Relaxed surfaces of GeGa3Co4 (Im-3m)

Miller indices refer to the conventional cell with roughly a = 5.7 Å. A slab's termination, or an adsorbate's site, needn't be the most stable one. Unless it was free, the lattice is the bulk crystal's, which may come from another functional.

A (110) slab (24 Co, 18 Ga and 6 Ge atoms), relaxed in RPBE with the first 24 atoms held:
48
Lattice="5.8877 0 0 0 8.222 0 0 0 24.2941" pbc="T T F"
Ge 0 3.919 5.612
Ga 2.944 3.916 5.597
Ga 0 8.027 5.597
Ge 2.944 8.03 5.612
Co 1.468 1.86 5.845
Co 4.42 1.86 5.845
Co 1.476 5.971 5.845
Co 4.412 5.971 5.845
Ga 2.944 1.839 7.789
Ga 0 1.887 7.792
Ga 0 5.95 7.789
Ga 2.944 5.998 7.792
Co 1.497 3.921 7.891
Co 4.391 3.921 7.891
Co 1.447 8.032 7.891
Co 4.44 8.032 7.891
Co 1.472 1.845 9.87
Co 4.416 1.845 9.87
Ga 0 3.901 9.87
Ge 2.944 3.901 9.87
Co 1.472 5.956 9.87
Co 4.416 5.956 9.87
Ge 0 8.012 9.87
Ga 2.944 8.012 9.87
Ga 0 1.823 11.912
Ga 2.944 1.817 11.913
Co 1.48 3.873 11.898
Co 4.408 3.873 11.898
Ga 0 5.928 11.913
Ga 2.944 5.934 11.912
Co 1.464 7.984 11.898
Co 4.423 7.984 11.898
Co 1.471 1.8 13.897
Co 4.417 1.8 13.897
Co 1.473 5.911 13.897
Co 4.414 5.911 13.897
Ge 0 3.861 13.974
Ga 2.944 3.858 13.989
Ga 0 7.969 13.989
Ge 2.944 7.972 13.974
Co 1.418 3.855 15.886
Co 4.469 3.855 15.886
Co 1.525 7.966 15.886
Co 4.362 7.966 15.886
Ga 0 1.752 16.243
Ga 2.944 1.842 16.242
Ga 2.944 5.863 16.243
Ga 0 5.953 16.242

A (110) slab with C added as an adsorbate (1 C, 48 Co, 36 Ga and 12 Ge atoms, net moment 0.4 μB), relaxed in RPBE with the first 48 atoms held:
97
Lattice="5.8877 8.222 0 -5.8877 8.222 0 0 0 24.2941" pbc="T T F"
Ge 0 3.919 5.612
Ge -2.944 8.03 5.612
Ga 0 8.027 5.597
Ge 2.944 8.03 5.612
Ga -2.944 12.138 5.597
Ge 0 12.141 5.612
Ga 2.944 12.138 5.597
Ga 0 16.249 5.597
Co -1.476 5.971 5.845
Co 1.476 5.971 5.845
Co -4.42 10.082 5.845
Co -1.468 10.082 5.845
Co 1.468 10.082 5.845
Co 4.42 10.082 5.845
Co -1.476 14.193 5.845
Co 1.476 14.193 5.845
Ga 0 1.887 7.792
Ga -2.944 5.998 7.792
Ga 0 5.95 7.789
Ga 2.944 5.998 7.792
Ga -2.944 10.061 7.789
Ga 0 10.109 7.792
Ga 2.944 10.061 7.789
Ga 0 14.172 7.789
Co -1.497 3.921 7.891
Co 1.497 3.921 7.891
Co -4.44 8.032 7.891
Co -1.447 8.032 7.891
Co 1.447 8.032 7.891
Co 4.44 8.032 7.891
Co -1.497 12.143 7.891
Co 1.497 12.143 7.891
Ga 0 3.901 9.87
Co -1.472 5.956 9.87
Co 1.472 5.956 9.87
Ga -2.944 8.012 9.87
Ge 0 8.012 9.87
Ga 2.944 8.012 9.87
Co -4.416 10.067 9.87
Co -1.472 10.067 9.87
Co 1.472 10.067 9.87
Co 4.416 10.067 9.87
Ge -2.944 12.123 9.87
Ga 0 12.123 9.87
Ge 2.944 12.123 9.87
Co -1.472 14.178 9.87
Co 1.472 14.178 9.87
Ge 0 16.234 9.87
Ga -0.002 1.822 11.916
Co -1.487 3.871 11.883
Co 1.481 3.87 11.905
Ga -2.945 5.945 11.902
Ga 0.003 5.925 11.918
Ga 2.943 5.92 11.942
Co -4.426 7.998 11.9
Co -1.464 7.998 11.9
Co 1.462 7.97 11.897
Co 4.424 7.97 11.897
Ga -2.945 10.047 11.941
Ga 0.001 10.044 11.916
Ga 2.943 10.025 11.903
Co -1.483 12.092 11.905
Co 1.485 12.093 11.883
Ga -0.004 14.147 11.918
Ge -0.066 3.854 13.949
Co -1.488 5.93 13.889
Co 1.453 5.856 13.945
Co 1.486 9.995 13.892
Co 4.399 9.995 13.892
Co -4.443 10.058 13.936
Co -1.448 10.058 13.936
Ge 0.063 12.076 13.949
Ga 2.942 12.076 13.945
Co -1.455 14.078 13.945
Co 1.485 14.152 13.889
Ge 2.942 7.941 13.958
Ge -2.945 7.991 13.963
Ga 0.001 7.963 13.983
Ga -0.004 16.184 13.983
Ga -2.945 12.068 14.065
Co -1.497 3.841 15.862
Co 1.521 7.947 15.872
Co 4.363 7.947 15.873
Co -4.372 7.959 15.874
Co -1.52 7.959 15.874
Co 1.493 12.063 15.862
Co 1.212 3.831 15.977
Co -1.216 12.053 15.977
Ga -2.946 5.863 16.246
Ga -0.08 1.716 16.274
Ga -0.075 5.961 16.265
Ga 2.941 5.972 16.288
Ga -2.945 9.927 16.298
Ga 0.076 9.938 16.273
Ga 2.942 10.04 16.252
Ga 0.071 14.183 16.265
C -2.946 12.058 16.412

A (110) slab with C added as an adsorbate (1 C, 48 Co, 36 Ga and 12 Ge atoms, net moment 0.5 μB), relaxed in RPBE with the first 48 atoms held:
97
Lattice="5.8877 8.222 0 -5.8877 8.222 0 0 0 24.2941" pbc="T T F"
Ge 0 3.919 5.612
Ge -2.944 8.03 5.612
Ga 0 8.027 5.597
Ge 2.944 8.03 5.612
Ga -2.944 12.138 5.597
Ge 0 12.141 5.612
Ga 2.944 12.138 5.597
Ga 0 16.249 5.597
Co -1.476 5.971 5.845
Co 1.476 5.971 5.845
Co -4.42 10.082 5.845
Co -1.468 10.082 5.845
Co 1.468 10.082 5.845
Co 4.42 10.082 5.845
Co -1.476 14.193 5.845
Co 1.476 14.193 5.845
Ga 0 1.887 7.792
Ga -2.944 5.998 7.792
Ga 0 5.95 7.789
Ga 2.944 5.998 7.792
Ga -2.944 10.061 7.789
Ga 0 10.109 7.792
Ga 2.944 10.061 7.789
Ga 0 14.172 7.789
Co -1.497 3.921 7.891
Co 1.497 3.921 7.891
Co -4.44 8.032 7.891
Co -1.447 8.032 7.891
Co 1.447 8.032 7.891
Co 4.44 8.032 7.891
Co -1.497 12.143 7.891
Co 1.497 12.143 7.891
Ga 0 3.901 9.87
Co -1.472 5.956 9.87
Co 1.472 5.956 9.87
Ga -2.944 8.012 9.87
Ge 0 8.012 9.87
Ga 2.944 8.012 9.87
Co -4.416 10.067 9.87
Co -1.472 10.067 9.87
Co 1.472 10.067 9.87
Co 4.416 10.067 9.87
Ge -2.944 12.123 9.87
Ga 0 12.123 9.87
Ge 2.944 12.123 9.87
Co -1.472 14.178 9.87
Co 1.472 14.178 9.87
Ge 0 16.234 9.87
Ga 0 1.84 11.934
Co -1.497 3.87 11.883
Co 1.498 3.87 11.883
Ga -2.939 5.932 11.922
Ga 0 5.904 11.936
Ga 2.94 5.932 11.922
Co -4.418 7.998 11.902
Co -1.467 7.967 11.899
Co 1.468 7.967 11.899
Co 4.419 7.998 11.902
Ga -2.944 10.035 11.92
Ga 0 10.03 11.909
Ga 2.945 10.035 11.92
Co -1.46 12.092 11.886
Co 1.461 12.092 11.886
Ga 0 14.161 11.909
Co -1.463 5.834 13.949
Co 1.464 5.834 13.949
Co -1.465 9.987 13.894
Co 1.466 9.987 13.894
Co -4.419 10.08 13.94
Co 4.42 10.08 13.94
Co -1.468 14.157 13.891
Co 1.47 14.157 13.891
Ga 0.001 7.934 13.967
Ge -2.942 7.965 13.981
Ge 2.944 7.965 13.981
Ga -2.883 12.073 13.952
Ge 0.001 12.077 13.954
Ga 2.884 12.073 13.952
Ga 0.001 16.213 13.971
Ge 0.001 3.847 14.078
Co -1.51 7.935 15.877
Co 1.513 7.935 15.877
Co -4.373 7.971 15.88
Co 4.375 7.971 15.88
Co -1.383 12.063 15.868
Co 1.385 12.063 15.868
Co -1.695 3.833 16.008
Co 1.698 3.833 16.008
Ga 0.001 1.67 16.249
Ga 0.001 6.01 16.24
Ga 0.001 9.962 16.244
Ga 0.001 14.163 16.239
Ga -3.034 5.898 16.293
Ga 3.036 5.898 16.293
Ga -2.848 10 16.303
Ga 2.85 10 16.303
C 0.001 3.838 16.508

A (110) slab with CH3 added as an adsorbate (1 C, 48 Co, 36 Ga, 12 Ge and 3 H atoms, net moment 0.1 μB), relaxed in RPBE with the first 48 atoms held:
100
Lattice="5.8877 8.222 0 -5.8877 8.222 0 0 0 24.2941" pbc="T T F"
Ga 0 1.723 5.536
Ga -2.944 5.834 5.536
Ga 2.944 5.834 5.536
Ga 0 5.922 5.537
Ga 0 9.945 5.536
Ga -2.944 10.033 5.537
Ga 2.944 10.033 5.537
Ga 0 14.144 5.537
Co -1.42 3.825 5.892
Co 1.42 3.825 5.892
Co -4.364 7.936 5.892
Co -1.524 7.936 5.892
Co 1.524 7.936 5.892
Co 4.364 7.936 5.892
Co -1.42 12.047 5.892
Co 1.42 12.047 5.892
Ge 0 3.833 7.804
Ge -2.944 7.944 7.804
Ga 0 7.941 7.79
Ge 2.944 7.944 7.804
Ga -2.944 12.052 7.79
Ge 0 12.055 7.804
Ga 2.944 12.052 7.79
Ga 0 16.163 7.79
Co -1.473 5.884 7.881
Co 1.473 5.884 7.881
Co -4.417 9.995 7.881
Co -1.471 9.995 7.881
Co 1.471 9.995 7.881
Co 4.417 9.995 7.881
Co -1.473 14.106 7.881
Co 1.473 14.106 7.881
Ga 0 1.793 9.87
Co -1.472 3.848 9.87
Co 1.472 3.848 9.87
Ga -2.944 5.904 9.87
Ga 0 5.904 9.87
Ga 2.944 5.904 9.87
Co -4.416 7.959 9.87
Co -1.472 7.959 9.87
Co 1.472 7.959 9.87
Co 4.416 7.959 9.87
Ga -2.944 10.015 9.87
Ga 0 10.015 9.87
Ga 2.944 10.015 9.87
Co -1.472 12.07 9.87
Co 1.472 12.07 9.87
Ga 0 14.126 9.87
Ga 0.001 3.88 11.917
Co -1.466 5.931 11.907
Co 1.472 5.932 11.913
Ga -2.944 7.987 11.91
Ge 0.001 7.978 11.911
Ga 2.944 7.979 11.916
Co -1.473 10.043 11.9
Co 1.47 10.029 11.904
Co 4.416 10.042 11.901
Co -4.413 10.057 11.906
Ge -2.946 12.1 11.913
Ga 0 12.095 11.909
Ge 2.945 12.094 11.906
Co -1.478 14.154 11.908
Co 1.471 14.154 11.894
Ge 0 16.205 11.907
Co -1.492 3.906 13.891
Co 1.488 3.925 13.911
Co -4.444 8.017 13.879
Co -1.439 7.998 13.88
Co 1.453 7.978 13.904
Co 4.434 7.994 13.89
Co -1.504 12.127 13.881
Co 1.501 12.108 13.879
Ga -0.004 1.858 13.981
Ga 0.009 5.931 14.041
Ga -2.957 5.975 13.973
Ga 2.932 5.967 14.04
Ga -2.94 10.036 13.984
Ga 2.947 10.038 13.982
Ga -0.003 10.084 13.978
Ga 0.014 14.144 13.978
Co -1.54 5.947 15.93
Co -4.414 10.06 15.919
Co -1.463 10.056 15.928
Co 1.462 10.052 15.914
Co 4.418 10.054 15.931
Co -1.412 14.167 15.933
Co 1.477 14.166 15.93
Ge -0.018 3.874 16.108
Ga -0.018 8.013 16.146
Ge 2.959 8.02 16.106
Ga -2.924 12.102 16.136
Co 1.464 5.952 16.159
Ge -2.967 8.015 16.185
Ge 0.025 12.105 16.188
Ga 2.922 12.102 16.198
Ga 0.024 16.232 16.198
C 1.435 6.017 18.211
H 2.274 5.429 18.604
H 0.492 5.601 18.584
H 1.534 7.047 18.578

A (110) slab with CH3 added as an adsorbate (1 C, 48 Co, 36 Ga, 12 Ge and 3 H atoms), relaxed in RPBE with the first 48 atoms held:
100
Lattice="5.8877 8.222 0 -5.8877 8.222 0 0 0 24.2941" pbc="T T F"
Ge 0 3.919 5.612
Ge -2.944 8.03 5.612
Ga 0 8.027 5.597
Ge 2.944 8.03 5.612
Ga -2.944 12.138 5.597
Ge 0 12.141 5.612
Ga 2.944 12.138 5.597
Ga 0 16.249 5.597
Co -1.476 5.971 5.845
Co 1.476 5.971 5.845
Co -4.42 10.082 5.845
Co -1.468 10.082 5.845
Co 1.468 10.082 5.845
Co 4.42 10.082 5.845
Co -1.476 14.193 5.845
Co 1.476 14.193 5.845
Ga 0 1.887 7.792
Ga -2.944 5.998 7.792
Ga 0 5.95 7.789
Ga 2.944 5.998 7.792
Ga -2.944 10.061 7.789
Ga 0 10.109 7.792
Ga 2.944 10.061 7.789
Ga 0 14.172 7.789
Co -1.497 3.921 7.891
Co 1.497 3.921 7.891
Co -4.44 8.032 7.891
Co -1.447 8.032 7.891
Co 1.447 8.032 7.891
Co 4.44 8.032 7.891
Co -1.497 12.143 7.891
Co 1.497 12.143 7.891
Ga 0 3.901 9.87
Co -1.472 5.956 9.87
Co 1.472 5.956 9.87
Ga -2.944 8.012 9.87
Ge 0 8.012 9.87
Ga 2.944 8.012 9.87
Co -4.416 10.067 9.87
Co -1.472 10.067 9.87
Co 1.472 10.067 9.87
Co 4.416 10.067 9.87
Ge -2.944 12.123 9.87
Ga 0 12.123 9.87
Ge 2.944 12.123 9.87
Co -1.472 14.178 9.87
Co 1.472 14.178 9.87
Ge 0 16.234 9.87
Ga 0 1.837 11.914
Co -1.486 3.879 11.901
Co 1.476 3.879 11.904
Ga -2.942 5.934 11.918
Ga 0 5.925 11.915
Ga 2.943 5.94 11.909
Co -4.423 7.99 11.897
Co -1.465 7.978 11.902
Co 1.465 7.99 11.897
Co 4.422 8.001 11.901
Ga -2.944 10.043 11.91
Ga 0 10.05 11.91
Ga 2.946 10.05 11.917
Co -1.479 12.1 11.889
Co 1.484 12.101 11.906
Ga 0 14.156 11.909
Co -1.461 5.877 13.914
Co 1.469 5.912 13.897
Co -4.422 10.04 13.897
Co -1.471 10.024 13.89
Co 1.475 10.039 13.894
Co 4.428 10.078 13.91
Co 1.474 14.136 13.895
Co -1.474 14.15 13.888
Ge -0.005 3.869 14.037
Ge -2.947 7.98 13.965
Ga 0.002 7.978 13.979
Ge 2.943 7.98 13.964
Ga -2.931 12.088 13.972
Ge -0.013 12.091 13.963
Ga 2.953 12.09 14.048
Ga 0 16.2 13.978
Co 1.496 3.865 15.883
Co -4.366 7.977 15.878
Co -1.526 7.971 15.865
Co 1.526 7.98 15.878
Co 4.362 7.984 15.864
Co -1.426 12.088 15.882
Co 1.356 12.088 15.888
Co -1.409 3.865 16.104
Ga 0.014 1.745 16.188
Ga -2.967 5.89 16.187
Ga 0.018 5.985 16.184
Ga 2.924 10.062 16.19
Ga 2.97 5.888 16.256
Ga -0.024 9.978 16.251
Ga -2.918 10.061 16.255
Ga -0.025 14.195 16.251
C -1.331 3.861 18.174
H -0.291 3.895 18.521
H -1.802 2.957 18.581
H -1.863 4.73 18.582

A (110) slab with CH3 added as an adsorbate (1 C, 48 Co, 36 Ga, 12 Ge and 3 H atoms, net moment 0.3 μB), relaxed in RPBE with the first 48 atoms held:
100
Lattice="5.8877 8.222 0 -5.8877 8.222 0 0 0 24.2941" pbc="T T F"
Ge 0 3.919 5.612
Ge -2.944 8.03 5.612
Ga 0 8.027 5.597
Ge 2.944 8.03 5.612
Ga -2.944 12.138 5.597
Ge 0 12.141 5.612
Ga 2.944 12.138 5.597
Ga 0 16.249 5.597
Co -1.476 5.971 5.845
Co 1.476 5.971 5.845
Co -4.42 10.082 5.845
Co -1.468 10.082 5.845
Co 1.468 10.082 5.845
Co 4.42 10.082 5.845
Co -1.476 14.193 5.845
Co 1.476 14.193 5.845
Ga 0 1.887 7.792
Ga -2.944 5.998 7.792
Ga 0 5.95 7.789
Ga 2.944 5.998 7.792
Ga -2.944 10.061 7.789
Ga 0 10.109 7.792
Ga 2.944 10.061 7.789
Ga 0 14.172 7.789
Co -1.497 3.921 7.891
Co 1.497 3.921 7.891
Co -4.44 8.032 7.891
Co -1.447 8.032 7.891
Co 1.447 8.032 7.891
Co 4.44 8.032 7.891
Co -1.497 12.143 7.891
Co 1.497 12.143 7.891
Ga 0 3.901 9.87
Co -1.472 5.956 9.87
Co 1.472 5.956 9.87
Ga -2.944 8.012 9.87
Ge 0 8.012 9.87
Ga 2.944 8.012 9.87
Co -4.416 10.067 9.87
Co -1.472 10.067 9.87
Co 1.472 10.067 9.87
Co 4.416 10.067 9.87
Ge -2.944 12.123 9.87
Ga 0 12.123 9.87
Ge 2.944 12.123 9.87
Co -1.472 14.178 9.87
Co 1.472 14.178 9.87
Ge 0 16.234 9.87
Ga 0.005 1.815 11.915
Co -1.48 3.872 11.902
Co 1.479 3.87 11.894
Ga -2.944 5.931 11.914
Ga -0.004 5.929 11.913
Ga 2.944 5.94 11.912
Co -4.424 7.98 11.907
Co -1.464 7.98 11.907
Co 1.454 7.98 11.906
Co 4.434 7.98 11.906
Ga -2.944 10.035 11.907
Ga -0.005 10.037 11.915
Ga 2.944 10.028 11.913
Co -1.479 12.092 11.894
Co 1.48 12.094 11.902
Ga 0.004 14.151 11.913
Co -1.479 5.922 13.911
Co 1.459 5.921 13.896
Co -4.395 10.01 13.907
Co -1.493 10.01 13.907
Co 1.457 10.001 13.895
Co 4.43 10.001 13.895
Co -1.459 14.143 13.896
Co 1.479 14.144 13.911
Ge 0 3.855 13.951
Ge -2.944 7.963 13.98
Ga -0.031 7.967 14.045
Ge 2.944 7.966 13.977
Ga 2.944 12.046 13.98
Ga -2.944 12.114 13.963
Ge 0 12.077 13.951
Ga 0.031 16.189 14.045
Co -1.393 3.808 15.87
Co 1.404 3.857 15.858
Co 1.536 7.953 15.9
Co 4.352 7.953 15.9
Co 1.393 12.03 15.87
Co -1.404 12.079 15.858
Co -4.243 7.915 16
Co -1.645 7.915 16
Ga -2.944 5.72 16.129
Ga -2.944 10.157 16.121
Ga 0.012 1.731 16.216
Ga 2.944 5.848 16.243
Ga -0.001 5.937 16.237
Ga -0.012 9.953 16.216
Ga 2.944 10.048 16.243
Ga 0.001 14.159 16.237
C -2.944 8.379 17.784
H -3.831 7.811 18.132
H -2.057 7.811 18.132
H -2.944 9.334 18.333
